Relaxed point defects in MgInAlO4 (Cmcm)

Each is one defect in a periodic cell, named by the atoms that it adds and removes. Nearby atoms may have rearranged, and its site needn't be the most stable one. Unless it was free, the lattice is the bulk crystal's, which may come from another functional.

One O vacancy (Al12In12Mg12O47, charge +2), loosely relaxed in r2SCAN:
83
Lattice="8.6629 -4.3943 0 0 8.7885 6.3838 0 -8.7885 6.3838" pbc="T T T"
O 4.429 -4.362 1.596
O 7.111 -4.341 1.594
Al 5.724 -3.178 1.583
Mg 2.876 -1.404 1.604
O 1.469 0.028 1.593
O 5.986 -2.117 2.953
O 3.029 2.374 2.955
O 0.096 -2.164 3.068
In 2.894 -4.42 3.169
In 8.638 -4.443 3.196
In 5.726 0.007 3.2
O 0.135 2.116 3.231
O 3.068 -2.304 3.328
O 5.862 -6.727 3.446
Mg 5.848 -2.98 4.739
O 7.331 -0.162 4.723
O 1.596 -0.095 4.717
Al 5.871 3.048 4.717
Al 0.04 3.052 4.715
O 1.396 4.271 4.722
Mg 0.008 5.795 4.684
O 7.333 -8.957 4.85
Mg 2.92 -7.354 4.794
O 1.399 -4.521 4.848
O 4.514 -4.545 4.776
O 7.176 -4.496 4.781
Mg 0.007 -2.999 4.85
Al 2.908 -1.319 4.762
O 4.267 -0.119 4.766
Mg 2.918 1.435 4.751
O 4.507 4.249 4.802
Al 0.044 -5.742 4.879
Al 5.884 -5.737 4.887
In 3.018 -4.297 6.243
O 2.827 -2.248 6.24
O 0.034 2.15 6.207
O 5.852 2.069 6.165
O 3.061 6.489 6.263
In 5.726 -8.79 6.374
O 0.146 -6.669 6.37
In 5.828 -0.06 6.384
In 0.081 0.05 6.361
In 8.638 4.343 6.374
In 2.892 4.368 6.403
O 5.927 -6.596 6.474
O 8.603 -6.433 6.53
O 5.784 -2.194 6.517
O 2.939 2.275 6.494
O 0.093 6.618 6.473
O 5.984 -10.915 6.593
O 3.049 -6.42 6.591
Al 7.547 -6.692 7.946
Mg 7.883 -10.394 7.992
O 4.139 -8.529 7.976
O 7.173 -8.526 7.974
Al 2.591 -7.437 7.963
Mg 4.736 -6.163 7.992
O 7.174 -4.413 7.972
O 4.305 -4.215 7.979
Al 5.833 -3.186 7.968
Mg 2.829 -1.387 7.985
O 4.281 0.124 7.978
O 7.345 0.115 7.978
O 1.578 0.187 7.977
Al 2.946 1.346 7.967
Mg 5.78 2.86 7.997
Mg 0.033 2.968 7.991
O 1.384 4.502 7.978
Al 0.037 5.71 7.964
O 8.589 -6.435 9.38
O 5.789 -2.194 9.42
O 2.948 2.279 9.438
O 5.896 -6.605 9.527
In 5.83 -0.063 9.572
In 0.072 0.042 9.59
In 3.014 -4.296 9.713
O 2.821 -2.247 9.731
O 0.039 2.141 9.773
O 7.174 -4.504 11.176
Mg 5.853 -2.984 11.194
Al 2.905 -1.319 11.21
O 1.593 -0.094 11.233
O 4.268 -0.12 11.19

One O vacancy (Al12In12Mg12O47, charge +1, atomic moments summing to 0.6 μB), loosely relaxed in r2SCAN:
83
Lattice="8.6629 -4.3943 0 0 8.7885 6.3838 0 -8.7885 6.3838" pbc="T T T"
O 4.428 -4.353 1.596
O 7.112 -4.342 1.594
Al 5.734 -3.171 1.587
Mg 2.86 -1.451 1.599
O 1.463 0.009 1.593
O 5.964 -2.139 2.978
O 3.08 2.284 2.956
O 0.086 -2.155 3.074
In 2.907 -4.418 3.218
In 8.623 -4.436 3.207
In 5.723 -0.016 3.193
O 3.053 -2.303 3.333
O 0.125 2.113 3.253
O 5.844 -6.702 3.458
O 1.591 -0.09 4.723
O 7.328 -0.149 4.721
Mg 8.66 1.408 4.692
Al 0.026 3.054 4.728
Al 5.834 3.054 4.673
O 4.443 4.225 4.712
O 1.369 4.274 4.736
Mg 2.921 -7.344 4.803
O 1.372 -4.517 4.833
O 7.138 -4.487 4.791
Mg 5.759 -2.993 4.772
Al 2.909 -1.312 4.759
O 4.268 -0.109 4.765
Mg 2.919 1.445 4.754
O 7.329 -8.941 4.85
Al 0.028 -5.738 4.857
Al 5.842 -5.731 4.921
O 4.449 -4.564 4.863
Mg 0.001 -2.989 4.855
O 5.839 2.092 6.142
O 2.892 -2.218 6.232
O 0.069 2.155 6.216
O 3.045 6.487 6.249
O 0.127 -6.673 6.337
In 5.722 -8.812 6.379
In 2.856 -4.312 6.417
In 5.829 -0.036 6.379
In 0.078 0.053 6.365
In 2.905 4.371 6.354
In 8.621 4.352 6.364
O 5.958 -6.62 6.495
O 8.618 -6.433 6.539
O 5.846 -2.153 6.522
O 2.95 2.277 6.501
O 0.083 6.63 6.477
O 5.955 -10.935 6.574
O 3.09 -6.508 6.601
Mg 7.997 -10.358 7.989
O 4.159 -8.631 7.976
O 7.196 -8.551 7.974
Al 2.654 -7.516 7.97
Al 7.56 -6.717 7.954
Mg 4.757 -6.138 7.99
O 7.236 -4.356 7.973
O 4.439 -4.219 7.979
Al 5.877 -3.155 7.97
Mg 2.841 -1.392 7.982
O 4.298 0.148 7.979
O 7.353 0.142 7.978
O 1.594 0.182 7.977
Al 2.946 1.349 7.972
Mg 5.769 2.869 7.992
Mg 0.037 2.987 7.987
O 1.399 4.521 7.977
Al 0.049 5.724 7.968
O 8.605 -6.436 9.385
O 5.85 -2.153 9.419
O 2.954 2.279 9.442
O 5.935 -6.629 9.496
In 2.851 -4.311 9.538
In 0.069 0.047 9.585
In 5.83 -0.039 9.578
O 2.887 -2.219 9.732
O 0.072 2.148 9.754
O 7.134 -4.491 11.165
Mg 5.758 -2.996 11.166
Al 2.905 -1.312 11.205
O 1.587 -0.091 11.229
O 4.268 -0.112 11.191

One Mg vacancy (Al12In12Mg11O48, charge -2), loosely relaxed in r2SCAN:
83
Lattice="8.6629 -4.3943 0 0 8.7885 6.3838 0 -8.7885 6.3838" pbc="T T T"
O 7.09 -4.292 1.595
O 4.434 -4.236 1.594
Al 5.832 -3.017 1.596
Mg 2.944 -1.38 1.594
O 1.553 0.093 1.595
O 8.634 -6.487 3.058
O 5.699 -2.101 3.066
O 2.881 2.284 3.073
In 2.891 -4.387 3.183
In 0.004 0.033 3.171
In 5.808 0.011 3.173
O 5.744 -6.683 3.305
O 2.849 -2.274 3.308
O 8.6 -2.374 3.478
O 7.317 -8.904 4.746
Al 8.659 -10.133 4.762
Mg 2.857 -7.388 4.782
Al 5.753 -5.734 4.762
O 7.109 -4.557 4.802
O 1.345 -4.517 4.755
O 4.427 -4.51 4.763
Mg 0.002 -2.982 4.785
Mg 5.826 -2.994 4.78
Al 2.914 -1.336 4.767
Al 8.661 -1.344 4.813
O 1.56 -0.153 4.811
O 4.242 -0.112 4.772
O 7.317 -0.117 4.828
Mg 2.853 1.402 4.787
Al 5.753 3.055 4.813
O 1.346 4.272 4.818
O 4.428 4.28 4.812
Mg 0.002 5.806 4.79
O 8.585 -11.16 6.099
O 5.741 -6.666 6.205
O 2.991 -2.282 6.204
O 0.032 2.113 6.295
O 5.743 2.105 6.27
O 2.846 6.513 6.264
In 0.005 -8.754 6.402
In 5.809 -8.777 6.398
In 2.88 -4.402 6.39
In 8.66 -4.405 6.378
In 5.753 -0.016 6.387
In 2.892 4.402 6.39
O 5.694 -10.888 6.512
O 2.876 -6.507 6.497
O 0.031 -2.122 6.522
O 5.836 -2.134 6.527
O 2.899 2.27 6.532
O 8.633 2.303 6.517
O 4.207 -8.609 7.978
O 7.168 -8.425 7.978
Al 2.817 -7.415 7.978
Mg 5.838 -5.884 7.979
O 4.477 -4.314 7.98
O 7.14 -4.301 7.98
O 1.547 -3.99 7.979
Al 0.013 -3.127 7.979
Al 5.791 -3.095 7.981
Mg 2.769 -1.518 7.978
Mg 8.643 -1.374 7.98
O 1.541 0.098 7.979
O 4.209 0.066 7.978
O 7.307 0.151 7.979
Al 2.885 1.298 7.978
Al 8.654 1.367 7.979
Mg 5.753 3.008 7.979
O 1.332 4.54 7.979
O 0.032 -2.123 9.437
O 5.838 -2.135 9.434
O 2.9 2.271 9.423
In 2.88 -4.401 9.568
In 8.661 -4.406 9.582
In 5.753 -0.016 9.571
O 0.034 2.111 9.665
O 5.744 -6.667 9.753
O 2.992 -2.282 9.753
O 1.56 -0.152 11.146
O 7.11 -4.559 11.157
Mg 5.832 -2.993 11.182
Al 2.914 -1.336 11.19
O 4.242 -0.114 11.184

One Mg vacancy (Al12In12Mg11O48, charge -1, atomic moments summing to 0.9 μB), loosely relaxed in r2SCAN:
83
Lattice="8.6629 -4.3943 0 0 8.7885 6.3838 0 -8.7885 6.3838" pbc="T T T"
In 0.001 0 0.014
O 7.117 -4.307 1.596
O 4.454 -4.227 1.594
Al 5.858 -3.033 1.594
Mg 2.913 -1.385 1.596
O 1.527 0.086 1.597
O 0.006 -2.113 3.057
O 5.797 -2.108 3.07
O 2.79 2.276 3.078
In 2.894 -4.39 3.18
In 0.001 0.002 3.178
In 5.797 0.023 3.176
O 5.767 -6.686 3.309
O 2.908 -2.276 3.31
O 8.62 -2.338 3.414
O 7.317 -8.908 4.763
Mg 2.892 -7.39 4.771
Al 0.002 -5.721 4.765
Al 5.754 -5.727 4.758
O 1.348 -4.514 4.762
O 4.416 -4.516 4.769
O 7.106 -4.536 4.787
Mg 0.001 -2.985 4.789
Mg 5.775 -2.996 4.797
Al 2.91 -1.33 4.766
O 1.558 -0.137 4.791
O 4.249 -0.12 4.77
O 7.315 -0.12 4.811
Mg 2.893 1.401 4.8
Al 0 3.068 4.811
Al 5.756 3.059 4.817
O 1.347 4.273 4.81
O 4.417 4.271 4.806
Mg 0.001 5.802 4.783
O 8.627 -11.128 6.16
O 5.681 -6.654 6.208
O 2.971 -2.273 6.204
O 0.03 2.107 6.267
O 5.767 2.103 6.267
O 2.906 6.514 6.267
In 5.797 -8.766 6.397
In 2.875 -4.39 6.394
In 8.662 -4.407 6.376
In 5.759 -0.017 6.39
In 2.894 4.399 6.392
O 5.799 -10.898 6.502
O 2.795 -6.514 6.495
O 8.658 -6.511 6.517
O 5.826 -2.133 6.528
O 2.91 2.273 6.535
O 0.006 6.673 6.514
O 4.188 -8.617 7.979
O 7.149 -8.41 7.979
Al 2.795 -7.43 7.98
Mg 5.856 -5.878 7.981
O 4.467 -4.321 7.98
O 7.141 -4.29 7.978
O 1.533 -3.981 7.98
Al 0 -3.117 7.978
Al 5.782 -3.095 7.978
Mg 2.775 -1.511 7.981
Mg 8.647 -1.398 7.979
O 1.538 0.105 7.978
O 4.214 0.07 7.979
O 7.315 0.134 7.978
Al 2.891 1.298 7.978
Al 8.661 1.344 7.978
Mg 5.751 2.999 7.98
O 1.344 4.523 7.978
O 8.659 -6.51 9.439
O 5.829 -2.133 9.428
O 2.911 2.273 9.422
In 2.874 -4.391 9.565
In 8.661 -4.406 9.58
In 5.76 -0.017 9.568
O 0.034 2.108 9.69
O 5.682 -6.656 9.752
O 2.975 -2.275 9.757
O 7.107 -4.537 11.171
Mg 5.775 -2.998 11.159
Al 2.91 -1.331 11.194
O 1.557 -0.139 11.165
O 4.249 -0.121 11.187

One Al vacancy (Al11In12Mg12O48, charge -3), loosely relaxed in r2SCAN:
83
Lattice="8.6629 -4.3943 0 0 8.7885 6.3838 0 -8.7885 6.3838" pbc="T T T"
O 4.397 -4.287 1.596
O 7.079 -4.327 1.597
Al 5.765 -3.091 1.597
Mg 2.827 -1.406 1.595
O 1.515 0.148 1.595
O 4.159 0.078 1.596
O 5.732 -2.156 3.061
O 0.032 -2.095 3.077
O 2.904 2.241 3.091
In 2.872 -4.4 3.212
In 8.643 -4.337 3.175
In 5.727 -0.011 3.177
O 2.886 -2.276 3.34
O 8.633 -2.201 3.261
O 5.819 -6.656 3.391
O 1.547 -0.072 4.745
Al 0.007 3.105 4.743
Al 5.817 3.066 4.719
Mg 0.004 5.853 4.677
O 7.319 -8.895 4.795
Mg 2.926 -7.39 4.764
Al 0.006 -5.684 4.832
O 1.352 -4.499 4.798
O 4.436 -4.541 4.788
O 7.118 -4.458 4.767
Mg 5.74 -2.986 4.798
Al 2.845 -1.34 4.822
O 4.228 -0.159 4.805
O 7.32 -0.107 4.782
Mg 2.926 1.399 4.81
O 4.436 4.248 4.787
O 1.354 4.29 4.777
Al 5.816 -5.722 4.857
Mg 0.002 -2.936 4.897
O 2.74 -2.295 6.244
O 5.819 2.132 6.184
O 0.038 2.19 6.217
O 2.886 6.513 6.233
O 8.632 -10.99 6.314
O 5.892 -6.695 6.277
In 8.642 -13.126 6.4
In 5.728 -8.8 6.4
In 2.952 -4.406 6.433
In 5.791 -0.01 6.383
In 0.012 0.099 6.371
In 2.872 4.388 6.364
O 5.732 -10.945 6.517
O 2.904 -6.549 6.483
O 5.818 -2.128 6.524
O 2.889 2.267 6.542
O 0.034 6.693 6.498
O 8.652 -6.349 6.567
Mg 8.642 -9.861 7.98
O 7.108 -8.64 7.981
Al 2.901 -7.428 7.979
Mg 7.128 -6.517 7.981
O 1.503 -4.252 7.98
O 4.388 -4.206 7.979
O 7.197 -4.212 7.979
Al 5.754 -3.129 7.98
Mg 1.512 -2.154 7.978
O 1.538 0.127 7.979
O 7.357 0.147 7.979
O 4.462 0.403 7.981
Al 2.919 1.243 7.98
Mg 5.646 2.887 7.98
Mg 0.014 3.011 7.98
O 1.361 4.555 7.979
Al 0.008 5.766 7.98
O 8.65 -6.349 9.392
O 5.817 -2.13 9.438
O 2.888 2.267 9.417
In 2.952 -4.405 9.525
In 5.792 -0.01 9.577
In 0.011 0.098 9.587
O 5.891 -6.695 9.683
O 2.739 -2.295 9.713
O 0.038 2.189 9.743
Al 2.845 -1.34 11.135
O 7.119 -4.458 11.191
Mg 5.739 -2.987 11.164
O 4.228 -0.158 11.156
O 1.546 -0.073 11.212

One Al vacancy (Al11In12Mg12O48, charge -2, atomic moments summing to 0.9 μB), loosely relaxed in r2SCAN:
83
Lattice="8.6629 -4.3943 0 0 8.7885 6.3838 0 -8.7885 6.3838" pbc="T T T"
O 4.4 -4.296 1.595
O 7.083 -4.335 1.596
Al 5.769 -3.101 1.596
Mg 2.838 -1.416 1.594
O 1.531 0.147 1.596
O 4.179 0.072 1.597
O 5.748 -2.163 3.058
O 0.036 -2.087 3.076
O 2.956 2.232 3.093
In 2.875 -4.405 3.206
In 8.646 -4.335 3.166
In 5.736 -0.031 3.175
O 2.896 -2.28 3.344
O 8.659 -2.198 3.257
O 5.812 -6.661 3.397
Al 0.007 3.105 4.741
Al 5.821 3.083 4.731
Mg 0.007 5.838 4.716
O 7.314 -8.896 4.795
Mg 2.927 -7.388 4.758
Al 0.005 -5.683 4.834
Al 5.819 -5.709 4.845
O 1.357 -4.501 4.8
O 4.434 -4.537 4.797
O 7.125 -4.455 4.771
Mg 5.742 -2.986 4.793
Al 2.842 -1.326 4.807
O 4.233 -0.159 4.8
O 1.542 -0.066 4.752
O 7.316 -0.107 4.78
Mg 2.928 1.4 4.818
O 1.359 4.287 4.775
O 4.435 4.253 4.777
Mg 0.005 -2.949 4.863
O 2.687 -2.28 6.243
O 5.811 2.128 6.177
O 0.014 2.201 6.222
O 2.892 6.508 6.227
O 8.654 -10.986 6.317
O 5.928 -6.681 6.278
In 8.646 -13.121 6.41
In 5.734 -8.817 6.399
In 2.945 -4.418 6.43
In 5.79 -0.011 6.391
In 0.007 0.12 6.363
In 2.877 4.382 6.37
O 5.745 -10.95 6.519
O 2.946 -6.557 6.483
O 8.648 -6.362 6.547
O 5.785 -2.137 6.524
O 2.866 2.26 6.547
O 0.035 6.702 6.5
Mg 8.641 -9.857 7.978
O 7.113 -8.622 7.98
Al 2.917 -7.441 7.98
Mg 7.11 -6.514 7.971
O 1.503 -4.242 7.981
O 4.37 -4.2 7.981
O 7.192 -4.239 7.982
Al 5.749 -3.139 7.982
Mg 1.522 -2.151 7.973
O 1.521 0.101 7.982
O 7.356 0.155 7.979
O 4.451 0.396 7.981
Al 2.907 1.232 7.981
Mg 5.647 2.876 7.98
Mg 0.023 3.03 7.979
O 1.364 4.566 7.978
Al 0.009 5.775 7.98
O 8.642 -6.361 9.418
O 5.777 -2.136 9.438
O 2.864 2.261 9.414
In 2.944 -4.417 9.529
In 5.79 -0.01 9.57
In 0.006 0.125 9.596
O 5.944 -6.68 9.682
O 2.668 -2.279 9.716
O 0.012 2.203 9.736
O 7.126 -4.453 11.187
Mg 5.743 -2.983 11.169
Al 2.839 -1.324 11.15
O 4.229 -0.16 11.157
O 1.538 -0.066 11.206

One In vacancy (Al12In11Mg12O48, charge -3), relaxed in r2SCAN:
83
Lattice="8.6629 -4.3943 0 0 8.7885 6.3838 0 -8.7885 6.3838" pbc="T T T"
Mg 2.856 -1.38 1.545
O 4.355 -4.176 1.571
O 7.104 -4.163 1.728
Al 5.758 -3.073 1.667
O 1.703 0.172 1.78
O 5.844 -6.64 3.073
O 0.02 -2.132 3.147
O 5.756 -2.107 3.127
In 0.052 0.031 3.06
In 2.944 -4.407 3.185
In 5.812 -0.01 3.181
O 0.029 2.194 3.241
O 2.896 -2.269 3.278
O 2.945 2.291 3.262
Al 5.797 -5.75 4.58
Al 0.025 -5.641 4.644
Al 5.67 3.049 4.592
O 7.165 -4.549 4.743
O 1.371 -4.401 4.723
Al 2.881 -1.339 4.736
Al 8.661 -1.275 4.701
O 7.333 -8.884 4.761
O 4.483 -4.512 4.77
Mg 5.857 -3.011 4.832
O 1.551 -0.123 4.837
O 4.229 -0.145 4.792
O 7.299 -0.089 4.787
O 1.313 4.339 4.831
O 4.353 4.291 4.783
Mg 8.622 -7.325 4.891
Mg 2.926 1.396 4.989
Mg 8.659 1.563 4.984
Mg 2.194 -7.281 5.17
O 0.424 -6.568 6.014
O 5.552 2.07 6.037
O 5.908 -6.693 6.054
O 8.602 -2.275 6.127
O 2.897 -2.278 6.208
O 2.793 6.52 6.194
In 5.773 -8.797 6.361
In 2.892 -4.384 6.376
In 8.662 -4.394 6.383
In 5.767 -0.009 6.391
In 2.888 4.404 6.406
O 5.867 -10.913 6.573
O 0.058 -2.118 6.64
O 5.764 -2.115 6.558
O 3.108 -6.462 6.729
O 2.753 2.3 6.713
O 8.235 2.177 6.751
Mg 6.465 2.888 7.596
Mg 0.001 -5.956 7.782
Mg 5.733 -5.789 7.777
O 7.347 -8.732 7.935
O 7.109 -4.27 7.929
Mg 2.803 -1.383 7.935
Mg 0.038 2.933 7.875
O 4.307 -8.684 7.984
O 1.361 -4.304 7.979
O 4.431 -4.248 7.974
Al 5.779 -3.054 8.03
O 7.289 0.009 8.043
O 4.177 0.119 7.996
O 1.496 0.155 8.023
O 1.327 4.492 8.005
Al -0.001 -3.118 8.065
Al 8.635 1.249 8.121
Al 2.99 -7.441 8.175
Al 2.864 1.357 8.186
O 5.715 -6.683 9.505
O 8.631 -6.587 9.525
O 5.765 -2.123 9.489
In 2.849 -4.382 9.585
O 2.904 -2.285 9.641
O 8.641 -2.261 9.619
In 5.716 0.014 9.582
In 8.609 -4.424 9.707
O 2.817 2.247 9.694
O 6.957 -4.564 10.986
O 1.556 -0.23 11.039
Al 2.903 -1.319 11.1
Mg 5.805 -3.013 11.221
O 4.306 -0.217 11.196

One interstitial O atom (Al12In12Mg12O49, charge -2), loosely relaxed in r2SCAN:
85
Lattice="8.6629 -4.3943 0 0 8.7885 6.3838 0 -8.7885 6.3838" pbc="T T T"
Mg 2.857 -1.384 1.471
O 7.073 -4.291 1.599
O 4.401 -4.247 1.621
O 1.526 0.153 1.601
Al 5.751 -3.054 1.724
O 5.763 -6.638 3.243
In 2.843 -4.435 3.191
In 8.583 -4.384 3.185
O 2.892 -2.276 3.189
O 5.751 -2.159 3.229
O 8.638 -2.25 3.187
O 0.041 -2.122 3.233
In 5.742 -0.048 3.237
O 2.847 2.247 3.225
Al 8.655 -10.128 4.668
Al 5.755 -5.718 4.713
Al 2.75 -1.343 4.651
O 1.462 -0.084 4.689
Al 5.785 3.032 4.702
Al 0.053 3.061 4.664
O 7.349 -8.885 4.822
O 1.379 -4.629 4.777
O 4.391 -4.541 4.75
O 7.062 -4.472 4.838
O 7.369 -0.132 4.775
O 1.373 4.314 4.755
O 4.458 4.252 4.844
Mg 2.954 -7.343 4.948
O 4.151 -0.19 4.871
Mg 8.647 1.42 4.924
Mg 0.262 -2.939 5.047
Mg 2.686 1.442 4.988
Mg 5.663 -2.908 5.09
O 2.061 -2.302 5.936
O 0.474 2.071 6.044
O 8.572 -11.097 6.124
O 5.569 -6.71 6.138
O 5.905 2.064 6.144
O 2.888 6.504 6.131
In 5.806 -8.794 6.399
In 8.651 -4.387 6.38
In 3.003 -4.292 6.436
In 5.792 -0.038 6.416
In 2.86 4.4 6.401
O 5.741 -10.9 6.631
O 8.235 -6.463 6.742
O 2.749 -6.438 6.675
O 4.362 -2.574 6.731
O 6.648 -1.963 6.728
O 3.132 2.313 6.681
O 0.082 6.705 6.662
Mg 2.967 -1.517 7.721
Mg 8.382 -1.467 7.746
Mg 0.094 -5.791 7.836
Mg 6.002 -5.864 7.879
Al 5.681 -3.012 7.942
O 1.588 0.075 7.932
Mg 5.662 2.959 7.863
O 4.212 -8.654 8.001
O 7.314 -8.713 8.029
O 1.342 -4.209 7.989
O 7.149 -4.217 7.978
O 4.271 0.11 7.99
O 1.315 4.49 7.969
Al 8.624 -7.452 8.125
Al 2.884 -7.42 8.108
O 7.304 0.253 8.055
Al 2.911 1.294 8.08
Al 0.025 5.751 8.133
O 4.544 -4.53 8.182
O 5.75 -2.124 9.492
O 2.896 2.213 9.549
O 5.823 -6.733 9.646
In 2.957 -4.398 9.589
O 2.89 -2.259 9.578
O 8.636 -2.247 9.566
O 0.002 -2.103 9.575
In 0.022 0.031 9.554
In 5.798 0.009 9.606
Al 2.886 -1.332 11.049
O 7.128 -4.532 11.156
Mg 5.786 -2.99 11.241
O 1.56 -0.097 11.167
O 4.24 -0.141 11.182
In 8.656 -4.392 12.765

One interstitial O atom (Al12In12Mg12O49, charge -1, atomic moments summing to 0.9 μB), loosely relaxed in r2SCAN:
85
Lattice="8.6629 -4.3943 0 0 8.7885 6.3838 0 -8.7885 6.3838" pbc="T T T"
Mg 2.86 -1.408 1.505
O 4.403 -4.263 1.608
O 7.089 -4.289 1.612
O 1.517 0.124 1.612
Al 5.753 -3.064 1.683
O 2.845 2.264 3.142
In 2.866 -4.421 3.188
In 8.613 -4.402 3.207
O 2.891 -2.287 3.237
O 0.033 -2.132 3.191
O 5.753 -2.146 3.171
In 5.746 -0.024 3.217
O 5.764 -6.629 3.3
O 8.625 -2.276 3.265
Al 8.647 -10.142 4.716
Al 2.818 -1.352 4.7
Al 5.765 3.049 4.739
Al 0.023 3.058 4.724
O 7.341 -8.893 4.817
Al 5.764 -5.71 4.768
O 1.366 -4.612 4.777
O 4.406 -4.503 4.809
O 7.091 -4.485 4.839
O 4.177 -0.151 4.813
O 1.499 -0.122 4.756
O 7.32 -0.143 4.799
O 1.34 4.302 4.767
O 4.427 4.266 4.798
Mg 2.91 -7.386 4.873
Mg 2.809 1.408 4.887
Mg 8.623 1.411 4.897
Mg 0.205 -2.972 4.966
Mg 5.734 -2.926 4.986
O 2.334 -2.356 6.065
O 0.363 2.088 6.148
O 8.598 -11.092 6.178
O 5.625 -6.694 6.197
O 5.846 2.083 6.178
O 2.875 6.49 6.157
In 5.787 -8.791 6.399
In 2.903 -4.411 6.404
In 8.657 -4.403 6.406
In 5.754 -0.029 6.414
In 2.853 4.387 6.392
In 8.646 4.392 6.39
O 5.749 -10.903 6.598
O 2.791 -6.514 6.604
O 3.035 2.299 6.601
O 0.043 6.694 6.629
O 8.396 -6.49 6.653
O 4.649 -2.176 6.665
O 6.735 -2.071 6.66
Mg 3.024 -1.452 7.799
Mg 0.009 -5.808 7.91
Mg 5.842 -5.831 7.933
Mg 8.455 -1.43 7.852
Mg 5.71 2.958 7.914
O 4.209 -8.672 7.994
O 7.299 -8.69 8.022
O 4.44 -4.37 8.013
O 1.319 -4.263 7.991
O 7.109 -4.284 8.006
Al 5.74 -3.024 7.953
O 1.577 0.081 7.963
O 4.264 0.187 8.016
O 7.279 0.221 8.031
Al 2.877 1.333 8.043
O 1.303 4.49 7.984
Al 2.868 -7.458 8.059
Al 8.636 -7.456 8.079
Al 0.004 5.742 8.092
O 8.645 -6.521 9.543
O 5.76 -2.106 9.46
O 2.875 2.251 9.514
In 2.898 -4.395 9.576
O 2.895 -2.265 9.599
O 8.625 -2.275 9.623
In 0.006 -0.002 9.567
In 5.784 0.034 9.615
O 5.756 -6.699 9.672
Al 2.877 -1.347 11.079
O 7.114 -4.529 11.172
Mg 5.772 -2.984 11.211
O 1.54 -0.126 11.166
O 4.232 -0.149 11.179

One interstitial Mg atom (Al12In12Mg13O48, charge +2), loosely relaxed in r2SCAN:
85
Lattice="8.6629 -4.3943 0 0 8.7885 6.3838 0 -8.7885 6.3838" pbc="T T T"
In 0.013 -0.019 0.02
Mg 2.9 -1.442 1.644
O 4.42 -4.289 1.685
O 7.128 -4.283 1.65
Al 5.772 -3.094 1.716
O 1.547 0.087 1.658
O 4.238 0.098 1.684
O 0.125 -2.183 3.109
O 2.799 2.294 3.117
In 2.774 -4.512 3.193
In 0.011 -0.08 3.171
In 5.809 -0.005 3.21
O 5.78 -2.217 3.273
O 5.857 -6.685 3.352
O 2.978 -2.326 3.432
O 8.568 -2.29 3.423
Al 8.637 -10.183 4.796
O 7.246 -9.035 4.805
Mg 8.478 -7.456 4.819
Mg 2.889 -7.434 4.823
Al 5.761 -5.69 4.795
O 1.284 -4.551 4.806
O 4.316 -4.611 4.805
O 7.181 -4.557 4.804
Mg 4.536 -2.658 4.808
Mg 7.029 -2.584 4.808
Al 2.631 -1.276 4.798
O 4.213 -0.271 4.805
O 7.396 -0.223 4.803
O 1.492 0.011 4.806
Mg 3.1 1.418 4.825
Al 0.319 3.131 4.791
Al 5.799 3.086 4.793
O 4.466 4.301 4.806
O 1.468 4.406 4.807
Mg 0.004 5.831 4.819
O 5.859 -6.692 6.232
O 2.97 -2.328 6.166
O 8.578 -2.291 6.166
O 5.689 2.093 6.224
O 0.016 -6.707 6.272
O 5.783 -2.216 6.348
O 2.881 6.517 6.285
In 5.734 -8.813 6.416
In 2.77 -4.511 6.419
In 0.014 -0.079 6.438
In 5.81 -0.009 6.4
In 2.976 4.425 6.421
O 0.122 -2.181 6.527
O 2.809 2.298 6.531
O 5.763 -10.929 6.642
O 2.914 -6.589 6.574
O 8.583 2.271 6.569
O 4.417 -4.284 7.926
Al 5.774 -3.094 7.907
O 4.239 0.096 7.932
Mg 8.645 -10.236 8.01
O 7.307 -8.695 8.007
Mg 5.773 -5.828 7.975
O 1.336 -4.313 8.037
O 7.129 -4.285 7.955
Al 0 -3.096 8.011
Mg 2.895 -1.444 7.953
Mg 8.658 -1.445 7.961
O 1.547 0.086 7.961
O 7.308 0.09 7.988
Al 2.884 1.303 7.968
Al 8.662 1.3 8.006
Mg 5.777 2.959 7.989
O 1.339 4.484 7.964
Al 2.883 -7.483 8.058
O 5.761 -2.143 9.366
O 8.587 -6.521 9.45
O 2.908 2.193 9.455
In 2.977 -4.365 9.577
In 0.012 -0.019 9.593
In 5.735 -0.023 9.583
O 5.69 -6.687 9.74
O 2.879 -2.27 9.697
O 0.014 2.086 9.7
O 7.14 -4.513 11.188
Mg 5.818 -2.937 11.197
Al 2.879 -1.365 11.183
O 1.529 -0.167 11.192
O 4.236 -0.169 11.191
